Relaxed point defects in Ca4ZrTi3Ge4O20 (P-1)

Each is one defect in a periodic cell, named by the atoms that it adds and removes. Nearby atoms may have rearranged, and its site needn't be the most stable one. Unless it was free, the lattice is the bulk crystal's, which may come from another functional.

Sb in place of one Ti atom (Ca12Ge12O60SbTi8Zr3, charge -1), loosely relaxed in r2SCAN:
96
Lattice="-6.3004 8.1065 -0.1263 7.1966 2.9324 7.4232 6.5007 5.0734 -7.2727" pbc="T T T"
O -0.135 11.515 -6.162
O 5.607 6.143 -5.766
Ge 0.972 10.184 -5.846
Ti 5.07 7.875 -5.413
O 3.156 7.188 -5.106
O 4.308 9.561 -5.04
O 3.909 12.194 -4.868
O 1.707 10.342 -4.254
Ca 5.654 4.963 -3.821
O 1.281 5.618 -3.784
O 7.941 5.627 -3.723
Ti 3.572 10.581 -3.641
O 5.548 7.502 -3.501
Ca 1.192 8.165 -3.492
Ca 7.847 8.203 -3.395
O -1.243 10.941 -3.076
O 5.404 10.772 -2.967
O -3.37 9.064 -2.581
O 3.241 8.984 -2.467
O 2.471 3.572 -2.274
Ge -2.313 7.669 -2.331
O 2.871 11.668 -2.264
O 3.985 14.055 -2.337
O 3.667 5.958 -2.162
Ge 4.325 7.614 -2.223
Ge 11.028 7.563 -2.204
Ti 1.778 5.264 -1.868
Ti 8.476 5.291 -1.812
O -0.094 4.658 -1.581
O 6.608 4.613 -1.515
O 1.2 6.996 -1.547
O 7.847 7.007 -1.455
Ge -0.421 11.106 -1.53
Ge 6.088 11.085 -1.368
O 6.412 12.818 -1.442
O 0.681 9.756 -1.287
O 0.367 1.761 -1.112
O 7.349 9.862 -1.11
O -1.571 7.801 -0.741
O 5.101 7.762 -0.653
O 11.737 7.711 -0.6
Ca 2.53 2.351 -0.317
Ca 2.754 10.519 -0.285
O 4.74 3.136 -0.052
O -1.888 3.188 -0.066
Zr 0.374 8.077 -0.037
Zr 7.031 8.095 0.044
Ca 9.514 10.522 -0.049
O 4.976 11.043 0.016
O 2.671 13.042 -0.001
O 2.281 4.881 0.078
Ca -2.098 5.694 0.277
Ca 4.533 5.663 0.336
O 9.424 12.986 0.345
Ca 4.924 13.701 0.262
O -4.382 8.387 0.577
O 2.35 8.363 0.601
O 8.959 8.354 0.771
O 0.043 6.385 1.206
O 6.694 6.368 1.244
O -0.463 9.118 1.448
O 0.849 11.489 1.411
Ge 7.813 5.036 1.472
Ge 1.183 5.068 1.462
O 0.419 3.474 1.644
O 6.202 9.088 1.607
O 7.438 11.488 1.592
Ti 5.221 2.758 1.891
Ti 5.563 10.806 1.912
O 3.364 2.065 2.163
Ge -3.628 8.531 2.155
Ge 3.047 8.484 2.215
O 4.653 4.457 2.256
O 3.709 10.144 2.266
O 4.923 12.545 2.259
Ge 9.703 8.459 2.362
O 4.117 7.113 2.51
O 10.779 7.083 2.591
O 8.653 5.186 3.013
O 2.012 5.284 3
Ca -0.553 7.925 3.405
O 1.724 8.632 3.378
Ca 6.177 7.895 3.537
Ti 3.856 5.463 3.732
O -0.548 10.485 3.669
Ca 1.736 11.157 3.739
Ti 10.445 5.473 3.756
O 6.11 10.505 3.82
O 5.804 5.647 4.319
O 3.418 3.797 4.75
O 4.245 8.943 5.13
O 3.497 6.344 5.22
Sb 2.264 8.188 5.448
O 1.719 10.097 5.727
Ge 6.396 5.955 5.952
Zr 7.182 2.952 7.402

Sb in place of one Ti atom (Ca12Ge12O60SbTi8Zr3, atomic moments summing to 0.9 μB), loosely relaxed in r2SCAN:
96
Lattice="-6.3004 8.1065 -0.1263 7.1966 2.9324 7.4232 6.5007 5.0734 -7.2727" pbc="T T T"
Zr 6.461 5.113 -7.247
Ge 0.964 10.148 -5.934
O 5.629 6.122 -5.744
Ti 5.057 7.885 -5.411
O 3.163 7.175 -5.135
O 4.36 9.565 -5.046
O 3.916 12.201 -4.884
O 1.777 10.321 -4.392
Ca 5.635 4.986 -3.767
O 1.281 5.629 -3.785
Ti 3.265 2.549 -3.654
O 7.943 5.606 -3.704
Ti 3.588 10.609 -3.649
O 5.569 7.533 -3.506
Ca 1.213 8.175 -3.515
Ca 7.878 8.187 -3.398
O -1.23 10.932 -3.047
O 5.425 10.905 -2.958
O -3.385 9.046 -2.572
O 3.275 9.008 -2.464
O 2.482 3.576 -2.259
Ge -2.307 7.673 -2.342
O 2.829 11.652 -2.289
O 3.679 5.958 -2.221
Ge 4.334 7.616 -2.233
Ge 11.012 7.583 -2.168
O 4.05 14.031 -2.247
Ti 1.805 5.28 -1.875
Ti 2.167 13.379 -1.926
O -0.07 4.664 -1.559
O 6.589 4.629 -1.476
O 1.229 7.022 -1.546
O 7.877 6.997 -1.455
Ge -0.419 11.11 -1.495
O 6.931 12.706 -1.512
Ge 6.224 11.052 -1.4
O 0.701 9.777 -1.257
O 7.352 9.73 -1.161
O -1.575 7.772 -0.751
O 5.075 7.719 -0.643
O 11.742 7.718 -0.568
Ca 2.508 2.378 -0.304
Ca 2.843 10.494 -0.313
Ca 9.578 10.314 -0.214
O -1.932 3.173 -0.089
O 5.084 11.212 -0.054
O 4.734 3.131 -0.018
Zr 0.374 8.082 -0.044
O 2.658 12.992 0.019
O 2.296 4.899 0.061
Zr 7.007 8.03 0.061
O 9.34 12.996 0.129
Ca 4.536 5.622 0.342
Ca -2.092 5.703 0.303
Ca 4.878 13.733 0.303
O -4.389 8.407 0.575
O 2.306 8.391 0.667
O 8.943 8.285 0.792
O 0.036 6.38 1.182
O 7.052 14.406 1.193
O 6.67 6.333 1.274
Ge 1.159 5.044 1.419
O 0.419 3.431 1.539
Ge 7.818 5.021 1.498
O -0.485 9.113 1.463
O 0.811 11.5 1.503
O 6.15 9.086 1.558
O 7.475 11.453 1.568
Ti 5.226 2.752 1.922
Ti 5.582 10.83 1.893
O 3.349 2.066 2.24
Ge -3.637 8.532 2.161
Ge 3.062 8.517 2.241
O 3.682 10.179 2.242
O 4.535 4.44 2.309
O 4.921 12.553 2.269
Ge 9.706 8.451 2.369
O 4.111 7.13 2.512
O 10.792 7.08 2.595
O 1.963 5.231 2.967
O 8.633 5.223 3.048
Ca -0.548 7.951 3.398
Ca 6.205 7.912 3.509
O 1.804 8.566 3.53
Ti 3.796 5.504 3.669
O -0.549 10.507 3.715
O 6.107 10.469 3.811
Ca 1.709 11.246 3.816
O 5.589 5.816 4.427
O 3.449 3.899 4.903
O 4.219 8.921 5.141
O 2.953 6.482 5.154
Sb 2.331 8.244 5.456
O 1.735 10.016 5.76
Ge 6.403 5.979 5.977
O 7.519 4.632 6.195

Sb in place of one Ti atom (Ca12Ge12O60SbTi8Zr3, charge +1), loosely relaxed in HSE06:
96
Lattice="-6.3004 8.1065 -0.1263 7.1966 2.9324 7.4232 6.5007 5.0734 -7.2727" pbc="T T T"
Zr 6.481 5.091 -7.253
O -0.133 11.494 -6.183
Ge 0.981 10.165 -5.937
O 5.638 6.145 -5.775
Ti 5.041 7.869 -5.418
O 3.187 7.176 -5.119
O 4.376 9.572 -5.047
O 3.93 12.209 -4.868
O 1.81 10.319 -4.4
Ca 5.655 4.941 -3.823
O 1.311 5.641 -3.775
O 7.958 5.607 -3.698
Ti 3.609 10.612 -3.666
O 5.55 7.502 -3.526
Ca 1.212 8.204 -3.484
Ca 7.826 8.104 -3.411
O -1.247 10.931 -3.032
O 5.406 10.897 -2.928
O -3.363 9.041 -2.574
O 3.294 9.005 -2.479
O 2.486 3.572 -2.263
Ge -2.305 7.652 -2.337
O 2.837 11.651 -2.307
O 4.033 14.041 -2.253
O 3.674 5.966 -2.185
Ge 4.344 7.613 -2.238
Ge 11.034 7.556 -2.158
Ti 1.821 5.272 -1.884
Ti 2.165 13.359 -1.913
O -0.054 4.626 -1.583
O 6.6 4.6 -1.482
O 1.226 6.999 -1.53
Ge -0.412 11.088 -1.499
O 6.987 12.667 -1.535
O 7.888 6.973 -1.445
Ge 6.241 11.067 -1.393
O 0.701 9.758 -1.256
O 7.355 9.737 -1.145
O -1.54 7.766 -0.761
O 5.114 7.725 -0.67
O 11.773 7.686 -0.581
Ca 2.52 2.36 -0.319
Ca 2.882 10.461 -0.345
O -1.941 3.173 -0.093
Zr 0.387 8.057 -0.055
Ca 9.476 10.475 -0.119
O 4.76 3.115 -0.005
O 5.115 11.22 -0.031
O 2.65 12.969 0.016
O 2.302 4.892 0.065
Zr 7.03 8.038 0.056
O 9.304 12.968 0.117
Ca 4.583 5.601 0.238
Ca -2.152 5.712 0.281
Ca 4.883 13.727 0.33
O -4.391 8.415 0.594
O 2.295 8.397 0.694
O 8.942 8.348 0.791
O 0.06 6.384 1.19
O 6.705 6.34 1.26
Ge 1.157 5.036 1.401
Ge 7.823 5.013 1.503
O -0.477 9.126 1.474
O 0.776 11.518 1.516
O 0.414 3.446 1.562
O 6.177 9.107 1.556
O 7.468 11.477 1.59
Ti -1.056 10.804 1.788
Ti 5.602 10.828 1.897
O 3.375 2.053 2.246
Ge -3.626 8.527 2.17
O 3.735 10.147 2.238
O 4.533 4.486 2.263
Ge 3.035 8.526 2.272
O 4.929 12.537 2.291
Ge 9.713 8.463 2.359
O 4.103 7.122 2.524
O 10.767 7.074 2.6
O 1.943 5.198 2.99
O 8.658 5.18 3.038
Ca -0.475 7.92 3.423
Ca 6.236 7.974 3.526
O 1.826 8.577 3.554
Sb 3.782 5.502 3.696
O -0.561 10.536 3.703
Ti 4.154 13.572 3.651
O 6.109 10.474 3.808
Ca 1.739 11.192 3.836
O 5.618 5.809 4.403
O 3.459 3.882 4.865
O 3.029 6.517 5.128
O 4.188 8.952 5.14
Ti 2.319 8.309 5.472
O 1.737 9.986 5.788
Ge 6.4 5.967 5.994
O 7.503 4.623 6.202

Sb in place of one Ti atom (Ca12Ge12O60SbTi8Zr3, charge -1), loosely relaxed in HSE06:
96
Lattice="-6.3004 8.1065 -0.1263 7.1966 2.9324 7.4232 6.5007 5.0734 -7.2727" pbc="T T T"
Zr 0.199 13.173 -7.394
O -0.139 11.522 -6.115
Ge 0.986 10.194 -5.915
O 5.579 6.12 -5.779
Ti 5.043 7.844 -5.463
O 3.153 7.185 -5.113
O 4.379 9.572 -5.05
O 3.928 12.21 -4.853
O 1.801 10.315 -4.37
Ca 5.648 4.929 -3.839
O 1.284 5.633 -3.761
O 7.948 5.595 -3.688
Ti 3.615 10.597 -3.67
O 5.562 7.506 -3.548
Ca 1.207 8.212 -3.477
Ca 7.844 8.123 -3.383
O -1.256 10.936 -3.069
O 5.376 10.909 -2.907
O -3.385 9.045 -2.594
O 3.299 8.992 -2.498
Ge -2.322 7.663 -2.355
O 2.471 3.574 -2.261
Ge 4.355 7.607 -2.261
O 2.797 11.622 -2.304
O 3.695 5.959 -2.187
O 9.87 8.818 -2.248
O 4.025 13.965 -2.222
Ge 11.001 7.501 -2.114
Ti 2.164 13.336 -1.904
Ti 1.805 5.294 -1.844
O 6.579 4.567 -1.462
O -0.024 4.681 -1.46
O 1.265 7.017 -1.544
Ge -0.439 11.054 -1.524
O 6.943 12.708 -1.542
O 7.834 6.932 -1.436
Ge 6.242 11.09 -1.391
O 0.691 9.729 -1.328
O 0.334 1.703 -1.157
O 7.334 9.745 -1.136
O -1.566 7.783 -0.783
O 5.117 7.745 -0.689
O 11.803 7.604 -0.559
Ca 2.488 2.374 -0.289
Ca 2.843 10.487 -0.329
O 4.72 2.992 -0.06
O -1.962 3.163 -0.109
Zr 0.358 8.076 -0.052
Ca 9.462 10.468 -0.1
O 5.105 11.236 -0.036
O 2.651 12.963 0.019
O 2.3 4.906 0.087
Zr 7.025 8.036 0.06
Ca 4.586 5.614 0.216
O 9.318 13.064 0.168
Ca -2.159 5.711 0.25
Ca 4.885 13.717 0.337
O -4.387 8.419 0.621
O 2.264 8.451 0.658
O 8.933 8.334 0.799
O -0.015 6.357 1.081
O 6.727 6.328 1.238
O 0.368 3.367 1.397
Ge 1.061 5.002 1.368
Ge 7.803 4.97 1.499
O -0.445 9.071 1.473
O 6.218 9.15 1.55
O 0.862 11.431 1.483
O 7.468 11.507 1.574
Ti -1.07 10.827 1.8
Ti 5.587 10.849 1.888
O 4.748 4.426 2.083
Ge -3.624 8.53 2.191
Ge 3.063 8.571 2.213
O 3.728 10.218 2.195
O 3.361 2.061 2.27
O 4.942 12.564 2.289
O 4.207 7.269 2.368
Ge 9.686 8.469 2.375
O 10.742 7.083 2.607
O 1.658 5.164 2.99
O 8.654 5.165 3.026
Ca -0.439 7.9 3.397
Ca 6.193 7.976 3.518
O 1.866 8.601 3.527
Sb 3.773 5.5 3.685
O -0.598 10.492 3.727
Ti 10.425 5.476 3.781
O 6.102 10.499 3.799
Ca 1.702 11.184 3.848
O 5.78 5.862 4.417
O 4.208 8.953 5.117
O 2.946 6.592 5.292
Ti 2.33 8.276 5.445
O 1.737 10.029 5.798
Ge 6.448 5.994 6.02

Sb in place of one Ti atom (Ca12Ge12O60SbTi8Zr3, atomic moments summing to 0.9 μB), loosely relaxed in HSE06:
96
Lattice="-6.3004 8.1065 -0.1263 7.1966 2.9324 7.4232 6.5007 5.0734 -7.2727" pbc="T T T"
O -0.117 11.504 -6.165
Ge 0.997 10.164 -5.921
O 5.635 6.153 -5.787
Ti 5.04 7.854 -5.431
O 3.181 7.174 -5.104
O 4.364 9.574 -5.057
O 3.931 12.212 -4.862
O 1.789 10.318 -4.36
Ca 5.666 4.933 -3.851
O 1.3 5.634 -3.772
O 7.96 5.615 -3.697
Ti 3.613 10.602 -3.679
O 5.55 7.496 -3.528
Ca 1.219 8.199 -3.483
Ca 7.82 8.111 -3.402
O -1.244 10.939 -3.038
O 5.399 10.853 -2.933
O -3.343 9.051 -2.588
O 3.289 8.998 -2.478
O 2.488 3.575 -2.273
Ge -2.282 7.66 -2.337
O 2.85 11.66 -2.305
O 4.029 14.049 -2.267
O 3.667 5.97 -2.18
Ge 4.345 7.612 -2.24
Ge 11.035 7.562 -2.16
Ti 1.817 5.264 -1.885
Ti 2.172 13.359 -1.914
O -0.05 4.622 -1.566
O 6.604 4.6 -1.487
O 1.208 6.991 -1.529
Ge -0.413 11.091 -1.503
O 6.836 12.697 -1.489
O 7.886 6.974 -1.438
Ge 6.211 11.064 -1.383
O 0.703 9.764 -1.252
O 7.338 9.737 -1.136
O -1.539 7.823 -0.75
O 5.115 7.718 -0.67
O 11.77 7.684 -0.581
Ca 2.869 10.461 -0.35
Ca 2.527 2.35 -0.338
O -1.946 3.164 -0.095
Ca 9.451 10.514 -0.102
O 4.76 3.119 -0.008
Zr 0.389 8.063 -0.049
O 5.078 11.156 -0.017
O 2.668 12.976 0.013
O 2.305 4.887 0.064
Zr 7.029 8.041 0.066
Ca 4.586 5.602 0.248
Ca -2.165 5.712 0.24
O 9.356 12.952 0.196
Ca 4.95 13.674 0.265
O -4.383 8.435 0.606
O 2.313 8.397 0.663
O 8.938 8.365 0.793
O 6.706 6.327 1.243
O 0.06 6.381 1.18
Ge 1.154 5.032 1.395
Ge 7.833 5.012 1.496
O -0.48 9.132 1.482
O 0.786 11.516 1.498
O 0.409 3.445 1.563
O 6.181 9.094 1.583
O 7.459 11.479 1.588
Ti -1.05 10.812 1.794
Ti 5.601 10.821 1.902
O 3.383 2.061 2.249
Ge -3.617 8.535 2.177
O 3.74 10.142 2.247
O 4.533 4.494 2.267
Ge 3.015 8.524 2.266
O 4.931 12.548 2.267
Ge 9.706 8.459 2.363
O 4.089 7.115 2.524
O 10.769 7.081 2.601
O 1.944 5.19 2.981
O 8.659 5.171 3.036
Ca -0.466 7.921 3.455
O 1.769 8.592 3.482
Ca 6.18 8.018 3.588
Ti 4.158 13.564 3.633
Sb 3.777 5.497 3.697
O -0.559 10.555 3.702
O 6.139 10.53 3.803
Ca 1.762 11.153 3.822
O 5.614 5.811 4.402
O 3.45 3.868 4.847
O 3.018 6.464 5.128
O 4.331 8.937 5.123
Ti 2.319 8.294 5.471
O 1.762 10.065 5.782
Ge 6.396 5.965 5.993
O 7.513 4.642 6.21
Zr 0.903 11.033 7.284

Nb in place of one Ti atom (Ca12Ge12NbO60Ti8Zr3, charge -1), relaxed in r2SCAN:
96
Lattice="-6.3004 8.1065 -0.1263 7.1966 2.9324 7.4232 6.5007 5.0734 -7.2727" pbc="T T T"
Zr 6.492 5.078 -7.244
O -0.146 11.484 -6.16
Ge 0.981 10.156 -5.922
O 5.612 6.109 -5.757
Ti 5.04 7.868 -5.428
O 3.149 7.187 -5.106
O 4.376 9.572 -5.054
O 3.938 12.2 -4.865
O 1.78 10.317 -4.367
Ca 5.646 4.95 -3.802
O 1.287 5.617 -3.781
O 7.943 5.591 -3.696
Ti 3.61 10.602 -3.657
O 5.573 7.516 -3.517
Ca 1.22 8.184 -3.496
Ca 7.85 8.112 -3.418
O -1.214 10.923 -3.06
O 5.435 10.884 -2.942
O -3.374 9.039 -2.563
O 3.284 8.995 -2.463
Ge -2.316 7.644 -2.341
O 2.83 11.634 -2.277
O 2.486 3.56 -2.244
O 3.711 5.945 -2.196
Ge 4.349 7.609 -2.237
O 4.067 13.993 -2.248
Ge 11.033 7.529 -2.146
Ti 1.822 5.264 -1.872
Ti 2.166 13.345 -1.907
O 6.574 4.618 -1.457
O -0.07 4.668 -1.533
O 1.25 7.023 -1.541
Ge -0.412 11.085 -1.505
O 6.935 12.704 -1.502
O 7.885 6.988 -1.449
Ge 6.238 11.071 -1.388
O 0.712 9.756 -1.265
O 7.372 9.746 -1.143
O -1.568 7.774 -0.753
O 5.095 7.726 -0.649
O 11.764 7.679 -0.558
Ca 2.521 2.359 -0.294
Ca 2.858 10.467 -0.318
O -1.961 3.163 -0.097
Zr 0.373 8.056 -0.053
Ca 9.471 10.482 -0.112
O 4.742 3.084 -0.024
O 5.089 11.192 -0.038
O 2.674 12.984 0.033
O 2.322 4.896 0.072
Zr 7.029 8.034 0.06
O 9.323 12.987 0.147
Ca 4.586 5.584 0.242
Ca -2.153 5.704 0.266
Ca 4.905 13.706 0.314
O -4.367 8.397 0.598
O 2.298 8.388 0.68
O 8.96 8.334 0.777
O 0.016 6.354 1.161
O 6.688 6.321 1.265
Ge 1.13 5.013 1.383
O 0.432 3.389 1.508
Ge 7.825 4.999 1.509
O -0.489 9.08 1.475
O 0.825 11.473 1.495
O 6.174 9.077 1.573
O 7.491 11.448 1.575
Ti -1.05 10.816 1.792
Ti 5.597 10.829 1.903
O 4.552 4.456 2.244
Ge -3.618 8.524 2.185
O 3.695 10.182 2.241
O 3.351 2.066 2.266
Ge 3.028 8.54 2.269
O 4.934 12.54 2.273
Ge 9.708 8.454 2.364
O 4.115 7.163 2.515
O 10.777 7.072 2.589
O 1.888 5.201 2.971
O 8.626 5.184 3.064
Ca -0.483 7.924 3.433
Ca 6.209 7.951 3.543
O 1.804 8.583 3.551
Nb 3.776 5.497 3.701
O -0.545 10.521 3.72
Ti 4.153 13.571 3.655
O 6.121 10.478 3.818
Ca 1.741 11.183 3.84
O 5.665 5.789 4.431
O 3.444 3.829 4.881
O 4.214 8.927 5.127
O 3.005 6.537 5.159
Ti 2.311 8.288 5.475
O 1.752 10.023 5.796
Ge 6.428 5.977 6.016
O 7.541 4.635 6.233

Nb in place of one Ti atom (Ca12Ge12NbO60Ti8Zr3, atomic moments summing to 0.9 μB), loosely relaxed in r2SCAN:
96
Lattice="-6.3004 8.1065 -0.1263 7.1966 2.9324 7.4232 6.5007 5.0734 -7.2727" pbc="T T T"
Zr 6.494 5.08 -7.254
O -0.15 11.498 -6.152
Ge 0.976 10.17 -5.925
O 5.614 6.13 -5.758
Ti 5.043 7.868 -5.429
O 3.16 7.194 -5.11
O 4.37 9.576 -5.047
O 3.939 12.203 -4.861
O 1.789 10.329 -4.374
Ca 5.654 4.949 -3.81
O 1.296 5.629 -3.78
O 7.948 5.601 -3.691
Ti 3.607 10.609 -3.66
O 5.567 7.519 -3.522
Ca 1.215 8.197 -3.499
Ca 7.849 8.138 -3.416
O -1.225 10.93 -3.059
O 5.415 10.889 -2.934
O -3.374 9.055 -2.57
O 3.283 9.006 -2.469
O 2.492 3.573 -2.254
Ge -2.318 7.657 -2.341
O 2.825 11.643 -2.288
O 3.704 5.953 -2.192
Ge 4.346 7.619 -2.239
O 4.054 14.001 -2.233
Ge 11.028 7.539 -2.144
Ti 1.825 5.276 -1.875
Ti 2.167 13.36 -1.906
O 6.582 4.619 -1.46
O -0.05 4.668 -1.539
O 1.248 7.021 -1.547
Ge -0.411 11.087 -1.507
O 6.944 12.706 -1.515
O 7.881 6.985 -1.45
Ge 6.24 11.079 -1.389
O 0.714 9.758 -1.277
O 7.365 9.747 -1.148
O -1.566 7.789 -0.757
O 5.098 7.736 -0.655
O 11.763 7.689 -0.557
Ca 2.526 2.36 -0.294
Ca 2.861 10.468 -0.324
O -1.948 3.18 -0.092
Zr 0.376 8.064 -0.054
Ca 9.474 10.493 -0.122
O 4.747 3.088 -0.026
O 5.096 11.207 -0.034
O 2.666 12.979 0.028
O 2.313 4.896 0.061
Zr 7.029 8.039 0.061
O 9.315 12.991 0.144
Ca 4.591 5.58 0.236
Ca -2.162 5.719 0.268
Ca 4.899 13.72 0.313
O -4.37 8.398 0.601
O 2.299 8.395 0.676
O 8.959 8.345 0.777
O 0.011 6.366 1.157
O 6.694 6.33 1.261
Ge 1.129 5.029 1.379
O 0.417 3.408 1.512
Ge 7.821 5.002 1.508
O -0.486 9.095 1.471
O 0.817 11.482 1.508
O 6.182 9.097 1.573
O 7.478 11.465 1.581
Ti -1.054 10.817 1.798
Ti 5.595 10.829 1.9
O 4.549 4.459 2.235
Ge -3.618 8.527 2.185
O 3.708 10.188 2.226
O 3.355 2.067 2.261
Ge 3.033 8.544 2.263
O 4.936 12.549 2.279
Ge 9.711 8.462 2.36
O 4.13 7.184 2.52
O 10.778 7.077 2.59
O 1.883 5.216 2.962
O 8.644 5.193 3.054
Ca -0.466 7.923 3.423
Ca 6.207 7.956 3.548
O 1.815 8.603 3.549
Ti 4.154 13.577 3.649
Nb 3.78 5.505 3.692
O -0.554 10.512 3.718
O 6.114 10.485 3.812
Ca 1.729 11.191 3.843
O 5.674 5.799 4.434
O 3.435 3.83 4.875
O 4.21 8.942 5.13
O 3.006 6.55 5.158
Ti 2.318 8.292 5.467
O 1.748 10.022 5.795
Ge 6.434 5.981 6.015
O 7.547 4.64 6.233

Nb in place of one Ti atom (Ca24Ge24NbO120Ti17Zr6, charge +1), loosely relaxed in r2SCAN:
192
Lattice="-13.3318 0.0671 -0.1845 -5.7697 11.0725 7.2047 -0.696 2.141 -14.6959" pbc="T T T"
O -12.095 2.513 -14.163
O -5.438 2.474 -14.076
O -8.215 3.214 -13.268
O -1.562 3.192 -13.191
Ti -8.784 4.912 -12.963
Ti -2.157 4.918 -12.856
Ge -11.343 2.632 -12.58
O -10.657 4.285 -12.625
Ge -4.687 2.595 -12.49
O -4.022 4.25 -12.532
Ca -8.202 2.022 -11.314
O -12.573 2.745 -11.307
Ca -1.545 2.012 -11.236
O -5.916 2.7 -11.216
O -14.96 4.642 -11.132
O -8.284 4.629 -11.044
Ca -12.694 5.257 -11.026
Ca -5.975 5.261 -10.928
O -15.099 8.031 -10.55
O -8.402 7.999 -10.44
O -10.569 6.062 -10.016
O -3.908 6.078 -9.898
Ge -9.495 4.668 -9.753
O -10.173 3.032 -9.728
Ge -2.851 4.682 -9.666
O -11.03 8.731 -9.745
O -4.353 8.716 -9.718
O -3.524 3.033 -9.63
Ti -12.063 2.381 -9.393
Ti -5.394 2.36 -9.305
O -13.929 1.751 -9.092
O -12.625 4.122 -9.061
O -13.551 9.825 -9.122
O -7.264 1.715 -8.998
O -5.981 4.092 -8.971
Ge -14.282 8.205 -8.999
O -6.894 9.807 -9.026
Ge -7.592 8.19 -8.866
O -13.147 6.88 -8.766
O -6.49 6.844 -8.67
O -15.42 4.873 -8.271
O -8.764 4.83 -8.174
Ca -4.317 7.523 -7.751
Ca -11.046 7.616 -7.716
Zr -13.49 5.173 -7.553
O -8.777 8.32 -7.554
O -15.42 8.35 -7.644
O -17.863 10.109 -7.579
O -11.567 2.002 -7.456
Zr -6.827 5.139 -7.455
O -11.212 10.114 -7.479
O -4.901 1.975 -7.367
Ca -15.636 10.864 -7.284
Ca -9.329 2.747 -7.158
Ca -8.967 10.843 -7.184
Ca -2.666 2.726 -7.073
O -11.562 5.486 -6.831
O -4.897 5.443 -6.741
O -13.472 11.557 -6.36
O -13.825 3.478 -6.333
O -6.799 11.517 -6.271
O -7.163 3.446 -6.236
Ge -12.705 2.143 -6.097
Ge -12.351 10.226 -6.114
Ge -6.039 2.111 -6.009
O -14.345 6.23 -6.047
O -7.699 6.197 -5.959
O -13.049 8.594 -6.018
Ge -5.677 10.181 -6.042
O -6.409 8.566 -5.928
Ti -14.936 7.956 -5.703
Ti -8.271 7.927 -5.603
O -16.806 7.284 -5.381
O -10.15 7.253 -5.283
O -15.604 9.672 -5.323
O -9.307 1.561 -5.197
Ge -10.812 5.594 -5.245
Ge -4.147 5.565 -5.155
O -8.957 9.637 -5.232
O -2.635 1.537 -5.105
O -16.053 12.311 -5.143
O -9.395 12.275 -5.056
O -9.752 4.201 -5.02
O -3.084 4.173 -4.925
O -18.192 10.42 -4.676
O -11.537 10.398 -4.567
O -11.885 2.318 -4.548
O -5.221 2.293 -4.46
Ca -14.34 5.052 -4.086
Ca -7.675 5.015 -4.002
O -12.043 5.698 -3.971
O -5.379 5.667 -3.881
Ti -16.386 10.704 -3.947
Ti -9.719 10.679 -3.851
Ti -10.078 2.602 -3.825
O -14.418 7.614 -3.795
Ti -3.412 2.576 -3.73
O -7.755 7.583 -3.705
Ca -12.123 8.266 -3.674
Ca -5.457 8.228 -3.591
O -14.576 10.988 -3.216
O -8.26 2.883 -3.109
O -7.912 10.962 -3.128
O -1.605 2.86 -3
O -16.713 9.107 -2.751
O -10.046 9.08 -2.656
O -10.403 1.005 -2.62
O -17.162 11.743 -2.571
O -3.744 0.969 -2.533
Ge -15.65 7.715 -2.521
O -10.49 11.719 -2.479
O -10.841 3.643 -2.444
O -4.194 3.609 -2.353
O -9.647 6.028 -2.393
Ge -8.986 7.687 -2.431
O -2.991 5.997 -2.295
Ti -11.526 5.353 -2.073
Ti -4.861 5.325 -1.974
O -13.388 4.715 -1.748
O -6.748 4.686 -1.658
O -12.098 7.083 -1.717
Ge -13.758 11.169 -1.667
Ge -14.12 3.099 -1.634
Ge -7.446 3.054 -1.562
O -5.452 7.05 -1.629
Ge -7.093 11.138 -1.579
O -12.998 1.764 -1.405
O -12.634 9.834 -1.44
O -6.325 1.723 -1.316
O -5.972 9.803 -1.343
O -14.9 7.838 -0.935
O -8.235 7.794 -0.845
Ca -17.131 10.555 -0.603
Ca -10.83 2.437 -0.492
Ca -10.469 10.533 -0.518
Ca -4.162 2.417 -0.392
O -14.896 11.306 -0.309
O -8.586 3.167 -0.197
Zr -12.971 8.141 -0.221
O -8.231 11.278 -0.22
Zr -6.666 0.034 -0.093
O -1.934 3.172 -0.097
O -11.021 4.961 -0.121
Zr -6.307 8.108 -0.123
Zr 0 0 0
O -4.377 4.931 -0.032
Ca -8.752 5.665 0.041
Ca -15.481 5.758 0.075
O -11.034 8.45 0.498
O -4.378 8.408 0.595
O -13.308 6.436 0.994
O -6.65 6.4 1.09
Ge -12.205 5.091 1.19
Ge -5.516 5.076 1.323
O -13.817 9.189 1.295
O -12.533 11.565 1.321
O -12.903 3.474 1.35
O -6.246 3.456 1.445
O -7.172 9.158 1.385
O -5.869 11.53 1.416
Ti -14.403 10.92 1.629
Ti -7.735 10.899 1.717
O -15.445 4.565 2.042
Ge -16.947 8.598 1.99
O -16.273 10.248 1.954
O -8.767 4.549 2.07
Ge -10.302 8.612 2.077
O -9.625 10.248 2.052
O -15.889 7.203 2.222
O -9.228 7.218 2.339
O -11.396 5.282 2.764
O -4.699 5.25 2.873
Ca -13.823 8.019 3.252
Ca -7.103 8.024 3.35
O -11.513 8.651 3.368
Nb -9.551 5.57 3.51
O -4.837 8.638 3.456
O -13.881 10.581 3.54
Ti -2.885 5.536 3.602
O -7.224 10.536 3.631
Ca -18.252 11.268 3.56
Ca -11.596 11.259 3.637
Ge -15.11 10.686 4.813
O -15.776 9.031 4.856
O -9.14 8.995 4.948
Ge -8.455 10.648 4.904
Ti -17.641 8.363 5.18
Ti -11.013 8.368 5.287
O -18.235 10.088 5.515
O -11.582 10.067 5.591
O -14.359 10.807 6.4
O -7.703 10.767 6.487
